Relaxed surfaces of Sn3SeTe2 (Pnma)

Miller indices refer to the conventional cell with roughly a = 12.1 Å, b = 13.0 Å, c = 4.7 Å. A slab's termination, or an adsorbate's site, needn't be the most stable one. Unless it was free, the lattice is the bulk crystal's, which may come from another functional.

A (100) slab (4 Se, 12 Sn and 8 Te atoms), relaxed in r2SCAN+rVV10:
24
Lattice="4.7003 0 0 0 12.9712 0 0 0 23.4724" pbc="T T F"
Sn 1.891 1.235 7.235
Sn 1.891 5.251 7.235
Sn 2.017 9.728 7.193
Te 4.658 7.523 7.276
Te 4.658 11.934 7.276
Se 4.689 3.243 7.613
Se 2.341 9.728 9.886
Te 2.305 1.051 10.102
Te 2.305 5.434 10.102
Sn 4.242 7.7 10.18
Sn 4.242 11.757 10.18
Sn 4.334 3.243 10.315
Sn 0.366 9.728 13.158
Sn 0.459 1.215 13.292
Sn 0.459 5.271 13.292
Te 2.396 7.537 13.371
Te 2.396 11.92 13.371
Se 2.36 3.243 13.586
Se 0.011 9.728 15.86
Te 0.043 1.037 16.196
Te 0.043 5.448 16.196
Sn 2.809 7.72 16.237
Sn 2.809 11.736 16.237
Sn 2.683 3.243 16.279

A (310) slab (12 Se, 36 Sn and 24 Te atoms), relaxed in r2SCAN+rVV10:
72
Lattice="4.7003 0 0 0 40.7413 0 0 0 30.0195" pbc="T T F"
Sn 0.023 33.455 7.277
Se 2.28 31.988 8.026
Sn 0.357 29.78 8.419
Te 2.41 27.744 9.046
Sn 2.278 7.04 9.367
Sn 0.33 25.598 9.722
Te 4.682 34.909 9.675
Se 0.02 5.554 10.076
Sn 1.951 3.345 10.434
Te 2.417 23.557 10.442
Sn 2.544 33.077 10.598
Te 4.591 1.301 10.998
Sn 0.491 21.363 11.132
Te 4.68 30.729 11.087
Sn 1.971 39.893 11.602
Te 2.33 8.427 11.8
Sn 2.789 28.577 11.865
Se 2.406 19.594 12.102
Se 0.006 26.517 12.236
Te 4.58 37.843 12.306
Sn 0.505 17.553 12.383
Sn 4.454 6.558 12.678
Sn 1.812 35.641 12.836
Te 2.324 4.221 13.129
Te 2.459 15.423 13.096
Sn 2.824 24.652 13.147
Sn 0.396 13.293 13.685
Te 0.069 22.467 13.776
Se 4.629 33.777 13.771
Sn 4.211 2.038 13.858
Sn 1.84 31.775 14.086
Se 2.293 40.73 14.143
Te 2.471 11.245 14.474
Sn 2.753 20.419 14.674
Te 4.612 29.61 14.858
Sn 0.527 9.047 14.982
Sn 4.173 38.841 15.037
Te 0.088 18.278 15.162
Sn 1.947 27.469 15.345
Te 2.229 36.643 15.546
Se 2.407 7.158 15.876
Sn 2.86 16.113 15.933
Sn 0.489 5.109 16.161
Se 0.071 14.111 16.249
Te 4.632 25.421 16.243
Sn 4.305 34.595 16.335
Te 2.377 2.926 16.89
Sn 1.876 23.236 16.872
Te 2.242 32.465 16.924
Sn 2.888 12.247 17.183
Sn 0.247 0.589 17.341
Sn 4.196 30.335 17.636
Te 0.12 10.044 17.713
Se 4.695 21.37 17.783
Se 2.294 28.294 17.918
Sn 1.911 19.311 18.155
Te 2.37 39.461 18.219
Sn 2.73 7.995 18.417
Te 0.02 17.159 18.933
Sn 4.209 26.525 18.887
Te 0.109 5.846 19.022
Sn 2.156 14.811 19.421
Sn 2.749 3.802 19.585
Te 2.283 24.331 19.577
Se 4.681 1.593 19.943
Te 0.018 12.979 20.345
Sn 4.37 22.29 20.297
Sn 2.422 0.106 20.653
Te 2.291 20.144 20.974
Sn 4.343 18.108 21.601
Se 2.42 15.9 21.993
Sn 4.677 14.433 22.742
